Relaxed surfaces of Mo9Hf7Si8 (Pm)

Miller indices refer to the conventional cell with roughly a = 6.9 Å, b = 6.9 Å, c = 8.1 Å, beta = 90.2°. A slab's termination, or an adsorbate's site, needn't be the most stable one. Unless it was free, the lattice is the bulk crystal's, which may come from another functional.

A (110) slab (21 Hf, 27 Mo and 24 Si atoms), relaxed in r2SCAN with the first 24 atoms held:
72
Lattice="8.1432 0 0 -0.0132 9.775 0 0 0 28.5058" pbc="T T F"
Si 6.986 2.345 12.388
Si 5.174 7.349 12.387
Mo 5.43 0.173 12.602
Hf 6.753 5.085 12.626
Mo 4.575 2.991 12.985
Mo 7.615 7.891 12.978
Mo 0.513 0.635 13.065
Mo 3.58 5.533 13.075
Hf 1.352 3.436 13.435
Hf 2.707 8.341 13.428
Si 2.975 1.229 13.66
Si 1.118 6.126 13.669
Si 6.973 9.73 14.774
Si 5.174 4.841 14.89
Hf 6.764 2.637 15.071
Hf 5.413 7.526 15.073
Mo 4.575 0.55 15.42
Mo 7.615 5.43 15.433
Mo 3.543 3.074 15.509
Mo 0.474 7.966 15.513
Hf 1.352 0.999 15.866
Hf 2.707 5.879 15.884
Si 1.112 3.68 16.116
Si 2.927 8.569 16.118
Si 5.111 2.654 7.445
Si 6.999 7.332 7.443
Hf 6.649 0.33 7.877
Mo 5.477 5.203 8.11
Mo 7.547 3.15 8.249
Mo 3.677 0.672 8.304
Mo 0.422 5.557 8.264
Mo 4.625 7.991 8.252
Si 2.935 6.162 8.38
Si 1.136 1.303 8.457
Hf 2.745 3.505 8.554
Hf 1.323 8.364 8.572
Si 7.03 4.916 10.03
Si 5.207 0.01 10.092
Hf 5.436 2.671 10.177
Hf 6.787 7.594 10.193
Mo 7.679 0.579 10.52
Mo 4.546 5.471 10.465
Mo 0.487 3.077 10.597
Mo 3.554 7.968 10.578
Hf 2.693 1.012 10.944
Hf 1.383 5.905 10.923
Si 2.94 3.701 11.229
Si 1.123 8.583 11.229
Si 5.183 2.447 17.276
Si 6.955 7.21 17.28
Hf 6.746 0.17 17.548
Mo 5.393 5.065 17.616
Mo 7.626 2.994 17.916
Mo 4.54 7.857 17.922
Mo 3.618 0.603 17.974
Mo 0.432 5.478 17.983
Hf 2.708 3.388 18.331
Hf 1.326 8.266 18.332
Si 1.139 1.173 18.478
Si 2.89 6.064 18.473
Hf 5.406 2.561 19.924
Hf 6.806 7.452 19.943
Si 7.005 4.758 20.02
Si 5.196 9.639 20.02
Mo 4.523 5.382 20.128
Mo 7.714 0.54 20.226
Mo 0.564 2.932 20.278
Mo 3.488 7.801 20.265
Hf 2.621 0.849 20.643
Hf 1.448 5.729 20.651
Si 3.056 3.513 21.083
Si 1.009 8.399 21.092

A (110) slab (21 Hf, 27 Mo and 24 Si atoms), relaxed in r2SCAN with the first 24 atoms held:
72
Lattice="8.1432 0 0 -0.0132 9.775 0 0 0 28.558" pbc="T T F"
Si 6.986 4.853 12.387
Si 5.174 9.739 12.504
Hf 5.426 2.649 12.687
Hf 6.764 7.535 12.685
Mo 7.628 0.554 13.047
Mo 4.575 5.448 13.034
Mo 0.487 3.089 13.127
Mo 3.543 7.972 13.123
Hf 2.721 1.002 13.498
Hf 1.352 5.897 13.48
Si 2.94 3.692 13.732
Si 1.112 8.578 13.73
Si 6.986 2.345 14.889
Si 5.174 7.349 14.889
Mo 5.43 0.173 15.103
Hf 6.753 5.085 15.127
Mo 4.575 2.991 15.486
Mo 7.615 7.891 15.479
Mo 0.513 0.635 15.566
Mo 3.58 5.533 15.577
Hf 1.352 3.436 15.936
Hf 2.707 8.341 15.929
Si 2.975 1.229 16.161
Si 1.118 6.126 16.171
Si 7.123 0.089 7.471
Si 5.093 4.975 7.584
Hf 6.686 2.744 7.905
Hf 5.506 7.659 7.907
Mo 4.628 0.689 8.278
Mo 3.622 3.035 8.323
Mo 7.531 5.528 8.314
Mo 0.4 7.935 8.336
Si 1.137 3.739 8.53
Si 2.907 8.617 8.539
Hf 1.332 1.04 8.627
Hf 2.751 5.923 8.671
Si 5.217 2.535 10.08
Si 6.961 7.302 10.082
Hf 6.77 0.245 10.237
Mo 5.441 5.16 10.26
Mo 3.601 0.65 10.641
Mo 7.678 3.045 10.566
Mo 0.506 5.525 10.643
Mo 4.525 7.919 10.57
Hf 2.697 3.464 10.984
Hf 1.364 8.337 10.993
Si 1.131 1.25 11.282
Si 2.964 6.133 11.286
Si 6.962 9.731 17.269
Si 5.18 4.842 17.358
Hf 6.759 2.646 17.631
Hf 5.424 7.517 17.619
Mo 4.559 0.562 17.989
Mo 3.585 3.047 18.016
Mo 7.635 5.439 17.978
Mo 0.432 7.939 18.036
Hf 1.34 0.961 18.378
Hf 2.718 5.839 18.386
Si 1.137 3.64 18.548
Si 2.899 8.519 18.541
Mo 5.346 5.031 19.831
Hf 6.768 0.157 19.954
Si 6.95 7.159 20.044
Si 5.181 2.453 20.089
Mo 3.513 0.526 20.317
Mo 7.681 3.07 20.28
Mo 4.492 7.885 20.278
Mo 0.579 5.413 20.367
Hf 2.626 3.327 20.704
Hf 1.434 8.211 20.701
Si 0.984 1.121 21.126
Si 3.131 5.947 21.082

A (10-1) slab (14 Hf, 18 Mo and 16 Si atoms), relaxed in r2SCAN with the first 20 atoms held:
48
Lattice="6.9194 0 0 0 10.6662 0 0 0 24.2887" pbc="T T F"
Si 1.688 1.108 10.113
Si 5.231 1.108 10.113
Mo 3.46 10.044 10.538
Mo 0 10.007 10.551
Hf 1.721 7.551 11.045
Hf 5.198 7.551 11.045
Mo 0 2.579 11.471
Hf 3.46 2.601 11.502
Si 1.689 4.661 11.517
Si 5.231 4.661 11.517
Hf 1.721 0.158 12.804
Hf 5.199 0.158 12.804
Si 0 8.709 12.779
Si 3.46 8.71 12.771
Hf 3.46 5.845 13.271
Hf 0 5.855 13.265
Mo 1.724 3.392 13.747
Mo 5.195 3.392 13.747
Si 0 1.676 14.199
Si 3.46 1.663 14.237
Si 0 4.228 7.441
Si 3.46 4.238 7.46
Hf 1.737 6.27 7.711
Hf 5.183 6.27 7.711
Hf 0 1.366 8.084
Hf 3.46 1.379 8.119
Mo 1.746 9.675 8.563
Mo 5.174 9.675 8.563
Si 0 7.914 8.904
Si 3.46 7.904 8.914
Mo 1.722 3.467 9.119
Mo 5.198 3.467 9.119
Mo 0 5.47 9.868
Mo 3.46 5.478 9.905
Mo 1.755 7.92 14.422
Mo 5.164 7.92 14.422
Mo 0 9.967 15.125
Mo 3.46 9.902 15.196
Si 1.724 5.49 15.454
Si 5.196 5.49 15.454
Mo 0 3.714 15.749
Mo 3.46 3.73 15.736
Hf 1.716 1.323 16.211
Hf 5.203 1.323 16.211
Mo 0 7.174 16.237
Hf 3.46 7.171 16.622
Si 1.602 9.124 16.857
Si 5.317 9.124 16.857

A (001) slab (14 Hf, 18 Mo and 16 Si atoms), relaxed in r2SCAN with the first 20 atoms held:
48
Lattice="6.9045 0 0 0 6.9194 0 0 0 29.9566" pbc="T T F"
Si 1.769 3.46 11.827
Si 1.749 0 11.861
Mo 4.36 0 12.434
Mo 4.373 3.46 12.471
Mo 2.512 1.724 13.463
Mo 2.512 5.195 13.463
Si 5.166 1.688 14.067
Si 5.166 5.231 14.067
Mo 0.249 0 14.313
Hf 0.288 3.46 14.31
Hf 3.733 3.46 15.643
Hf 3.735 0 15.655
Si 1.629 1.689 15.872
Si 1.629 5.231 15.872
Mo 5.962 1.722 16.509
Mo 5.962 5.197 16.509
Mo 0.897 0 17.541
Mo 0.904 3.46 17.515
Si 5.207 0 18.148
Si 5.202 3.46 18.154
Hf 3.835 0 7.652
Si 1.729 1.728 7.73
Hf 3.831 3.46 7.655
Si 1.729 5.192 7.73
Mo 5.99 1.733 8.412
Mo 5.99 5.186 8.412
Mo 0.917 0 9.364
Mo 0.911 3.46 9.357
Si 5.225 0 9.997
Si 5.218 3.46 10.005
Hf 3.167 1.719 10.251
Hf 3.167 5.201 10.251
Hf 6.606 1.721 11.598
Hf 6.606 5.198 11.598
Hf 3.14 1.741 18.401
Hf 3.14 5.179 18.401
Hf 6.614 1.727 19.726
Hf 6.614 5.193 19.726
Si 1.743 0 19.93
Si 1.776 3.46 20.014
Mo 4.304 0 20.591
Mo 4.392 3.46 20.686
Mo 2.475 1.672 21.591
Mo 2.475 5.248 21.591
Mo 0.357 0 22.032
Si 5.237 1.604 22.24
Si 5.237 5.315 22.24
Hf 0.3 3.46 22.322

A (101) slab (14 Hf, 18 Mo and 16 Si atoms), relaxed in r2SCAN with the first 20 atoms held:
48
Lattice="6.9194 0 0 0 10.6863 0 0 0 24.3008" pbc="T T F"
Si 1.689 4.271 10.013
Si 5.231 4.271 10.013
Mo 0 6.017 10.535
Mo 3.46 5.992 10.524
Hf 1.721 8.48 11.042
Hf 5.199 8.48 11.042
Si 1.688 0.604 11.539
Si 5.231 0.604 11.539
Hf 0 2.742 11.477
Hf 3.46 2.734 11.468
Hf 1.721 5.21 12.788
Hf 5.198 5.21 12.788
Si 3.46 7.313 12.761
Si 0 7.352 12.768
Mo 0 10.192 13.213
Hf 3.46 10.164 13.24
Mo 1.722 1.95 13.727
Mo 5.197 1.95 13.727
Si 0 3.688 14.213
Si 3.46 3.696 14.213
Si 3.46 1.113 7.441
Si 0 1.192 7.398
Hf 1.71 9.778 7.706
Hf 5.209 9.778 7.706
Hf 3.46 3.958 8.051
Mo 0 3.867 8.302
Mo 1.708 6.329 8.518
Mo 5.211 6.329 8.518
Si 0 8.106 8.905
Si 3.46 8.109 8.883
Mo 1.733 1.893 9.103
Mo 5.187 1.893 9.103
Mo 0 10.541 9.841
Mo 3.46 10.556 9.883
Mo 1.722 8.112 14.392
Mo 5.198 8.112 14.392
Mo 0 6.084 15.172
Mo 3.46 6.086 15.17
Si 1.672 10.531 15.293
Si 5.248 10.531 15.293
Mo 0 1.607 15.733
Mo 3.46 1.56 15.698
Hf 1.726 3.966 16.201
Hf 5.193 3.966 16.201
Hf 3.46 8.942 16.523
Hf 0 8.904 16.573
Si 1.735 6.868 16.823
Si 5.184 6.868 16.823

A (12-2) slab (35 Hf, 45 Mo and 40 Si atoms), relaxed in r2SCAN with the first 36 atoms held:
120
Lattice="10.686 0 0 -4.5006 14.7753 0 0 0 26.2218" pbc="T T F"
Si 9.526 3.714 11.16
Si -3.356 11.079 11.22
Mo 2.611 6.502 11.281
Si 0.212 7.278 11.271
Mo 0.381 13.889 11.262
Si -1.985 14.643 11.33
Si 5.338 3.281 12.433
Si 3.092 10.665 12.428
Mo 2.973 4.073 12.467
Si 6.747 6.917 12.536
Mo 0.712 11.465 12.456
Si 4.471 14.315 12.564
Hf 6.636 0.934 12.777
Hf 4.396 8.317 12.789
Hf 0.17 5.182 12.998
Mo -2.078 12.535 12.982
Mo 0.655 0.143 13.076
Mo 9.459 2.122 13.104
Mo -1.602 7.534 13.067
Mo 7.181 9.489 13.121
Hf 7.668 4.479 13.187
Hf 5.429 11.862 13.2
Hf 3.44 1.327 13.415
Hf 1.181 8.71 13.422
Si -1.17 10.164 13.624
Si 1.135 2.753 13.684
Mo 4.871 5.563 13.726
Mo 2.601 12.952 13.745
Si 0.201 13.728 13.735
Si 2.505 6.318 13.794
Si 7.583 2.34 14.892
Mo 5.203 3.139 14.92
Si 5.328 9.73 14.897
Mo 2.963 10.523 14.931
Si -1.725 5.99 15.028
Si -3.949 13.366 15
Si 0.801 5.11 7.434
Si -1.439 12.511 7.394
Si 4.505 1.511 7.546
Si 2.237 8.89 7.522
Mo -3.694 13.428 7.727
Hf 2.196 2.855 7.931
Mo -1.452 6.021 7.896
Hf -0.046 10.282 7.913
Hf 6.34 7.121 8.202
Mo 6.899 1.941 8.274
Mo 4.925 3.943 8.282
Hf 3.142 6.359 8.316
Mo 4.582 9.427 8.28
Mo 2.668 11.329 8.273
Hf 0.933 13.746 8.304
Si 5.017 12.061 8.39
Si 0.257 0.94 8.53
Hf 9.644 3.264 8.538
Si 7.28 4.58 8.458
Mo 4.09 14.494 8.477
Si -1.944 8.369 8.564
Hf 7.381 10.693 8.561
Mo 2.676 0.026 8.825
Mo 0.448 7.445 8.804
Si 3.094 4.233 9.985
Mo 0.717 5.007 10.011
Si 0.853 11.62 9.982
Mo -1.517 12.392 10.008
Si 6.718 0.445 10.144
Si 4.493 7.846 10.128
Hf 4.407 1.895 10.307
Hf 2.164 9.275 10.298
Mo 8.612 6.055 10.396
Hf 6.385 13.5 10.431
Mo 9.109 1.073 10.576
Mo 7.203 3.051 10.606
Mo 6.881 8.464 10.594
Mo 4.985 10.458 10.605
Hf 5.456 5.386 10.706
Hf 3.207 12.781 10.691
Hf 1.174 2.222 10.928
Hf -1.049 9.636 10.919
Hf 8.903 0.027 15.298
Hf 6.642 7.423 15.283
Mo 2.397 4.296 15.542
Hf 0.156 11.644 15.469
Mo 0.97 1.169 15.596
Mo 0.644 6.544 15.611
Mo -1.264 8.576 15.597
Mo -1.611 13.956 15.6
Hf -0.757 3.553 15.775
Hf -3.039 10.915 15.763
Hf 5.659 0.345 15.876
Hf 3.433 7.751 15.877
Si 3.325 1.848 16.05
Si 1.11 9.192 16.075
Mo 7.119 4.631 16.193
Si 4.736 5.391 16.185
Mo 4.877 12.028 16.189
Si 2.52 12.809 16.198
Mo 7.386 2.199 17.378
Mo 5.135 9.598 17.364
Si 9.794 1.318 17.647
Si 7.544 8.725 17.647
Hf -4.088 13.73 17.64
Hf -1.835 6.385 17.672
Mo 2.443 10.712 17.675
Mo 2.869 5.68 17.829
Si -1.733 12.422 17.837
Mo 3.243 0.214 17.886
Hf 1.528 2.616 17.944
Hf 4.688 3.26 17.887
Si 0.464 5.07 17.905
Mo 1.012 7.614 17.912
Mo 0.7 12.965 17.907
Hf -0.697 9.931 18.011
Hf 5.592 6.787 18.252
Hf 3.401 14.151 18.276
Mo 9.247 3.603 18.505
Mo 6.96 11.01 18.498
Si 5.589 0.684 18.636
Si 3.32 8.231 18.631
Si 4.605 11.788 18.745
Si 7 4.54 18.77

A (111) slab (21 Hf, 27 Mo and 24 Si atoms), relaxed in r2SCAN with the first 28 atoms held:
72
Lattice="9.775 0 0 4.8879 9.5029 0 0 0 27.566" pbc="T T F"
Si 2.541 3.496 11.604
Hf 9.576 3.177 11.69
Hf 8.768 6.377 11.688
Si 6.086 6.045 11.781
Mo 6.772 3.738 12.437
Hf 3.889 7.536 12.404
Mo 6.696 8.442 12.51
Si 10.975 7.607 12.719
Si 9.818 0.658 12.819
Mo 4.254 4.578 13.042
Mo 9.221 9.37 12.963
Hf 7.133 0.772 13.101
Si 4.932 2.266 13.648
Hf 2.249 1.926 13.791
Hf 11.229 5.111 13.793
Si 8.539 4.792 13.875
Mo 9.232 2.473 14.54
Hf 6.326 6.282 14.487
Mo 9.135 7.209 14.631
Si 3.663 6.384 14.819
Si 7.321 8.931 14.863
Mo 6.698 3.293 15.127
Mo 11.678 8.106 15.064
Mo 4.722 9.032 15.173
Si 7.439 0.976 15.792
Hf 4.699 0.657 15.878
Hf 3.891 3.857 15.876
Si 10.984 3.526 15.969
Si 10.819 8.586 7.515
Hf 13.453 8.964 7.725
Hf 3.901 0.585 8.378
Si 1.205 0.69 8.352
Mo 6.739 1.415 8.439
Mo 11.612 6.33 8.426
Si 4.872 3.122 8.556
Mo 9.112 2.265 8.898
Hf 2.198 3.245 8.993
Mo 9.212 7.116 8.957
Si 9.734 4.7 9.222
Hf 7.076 4.428 9.608
Hf 6.368 7.698 9.622
Si 13.468 7.262 9.703
Mo 4.355 4.939 10.333
Hf 11.203 8.794 10.302
Mo 9.133 0.216 10.429
Si 7.279 1.956 10.734
Si 8.538 8.873 10.655
Mo 1.887 1.139 10.866
Mo 11.549 5.798 10.897
Mo 4.638 1.958 11.012
Hf 8.803 5.049 16.592
Mo 1.935 1.241 16.672
Mo 11.606 5.919 16.694
Si 6.108 5.072 16.85
Si 9.839 7.669 16.933
Mo 4.334 6.855 17.162
Mo 9.127 2.11 17.266
Hf 7.167 7.775 17.28
Si 4.892 9.296 17.761
Hf 6.402 2.623 17.981
Hf 11.996 8.869 17.97
Si 3.733 2.363 18.411
Hf 11.259 3.831 18.591
Mo 9.172 9.43 18.619
Mo 4.303 4.816 18.678
Mo 9.532 6.47 19.05
Mo 1.868 0.644 19.11
Si 8.627 3.963 19.106
Mo 6.77 5.626 19.125
Si 12.146 6.398 19.232
Hf 4.936 7.611 19.78
Si 7.651 7.893 20.035
